Relaxed crystal structures

KCoO2 (Pbca), relaxed in r2SCAN+U+rVV10:
{"group": "Pbca", "cell": {"a": 5.359, "b": 10.709, "c": 16.41}, "sites": [["K", "8c", 0.7476, 0.011, 0.0645], ["K", "8c", 0.8382, 0.2638, 0.1869], ["Co", "8c", 0.2424, 0.0119, 0.1878], ["Co", "8c", 0.3264, 0.263, 0.063], ["O", "8c", 0.6643, 0.2685, 0.0316], ["O", "8c", 0.2175, 0.4238, 0.0939], ["O", "8c", 0.4096, 0.9845, 0.2829], ["O", "8c", 0.3254, 0.1756, 0.1578]]}

K2Co2O5 (Cmce), relaxed in r2SCAN+U+rVV10:
{"group": "Cmce", "cell": {"a": 5.752, "b": 16.092, "c": 7.125}, "sites": [["K", "8f", 0, 0.1716, 0.4347], ["Co", "8f", 0, 0.0993, 0.8953], ["O", "4a", 0, 0, 0], ["O", "8e", 0.25, 0.3857, 0.25], ["O", "8f", 0, 0.1743, 0.0669]]}

K2Ge2O5 (Pbcn), no spin, relaxed in r2SCAN+U+rVV10:
{"group": "Pbcn", "cell": {"a": 7.237, "b": 5.224, "c": 16.611}, "sites": [["K", "8d", 0.6108, 0.2562, 0.4303], ["Ge", "8d", 0.1171, 0.2905, 0.3368], ["O", "4c", 0, 0.1925, 0.25], ["O", "8d", 0.1697, 0.624, 0.3327], ["O", "8d", 0.9857, 0.2427, 0.4207]]}

KCoO2 (P21/c), relaxed in r2SCAN+U+rVV10:
{"group": "P2_1/c", "cell": {"a": 6.139, "b": 7.985, "c": 5.699, "beta": 114.16}, "sites": [["K", "4e", 0.345, 0.5969, 0.1789], ["Co", "4e", 0.0953, 0.1457, 0.1069], ["O", "4e", 0.222, 0.5703, 0.5948], ["O", "4e", 0.1665, 0.1858, 0.4411]]}

Ca2Co2O5 (Pnma), relaxed in r2SCAN+U+rVV10:
{"group": "Pnma", "cell": {"a": 5.209, "b": 14.92, "c": 5.444}, "sites": [["Ca", "8d", 0.491, 0.1082, 0.0201], ["Co", "4a", 0, 0, 0], ["Co", "4c", 0.955, 0.25, 0.9424], ["O", "8d", 0.2549, 0.9862, 0.2448], ["O", "8d", 0.019, 0.1396, 0.0617], ["O", "4c", 0.5846, 0.25, 0.8893]]}
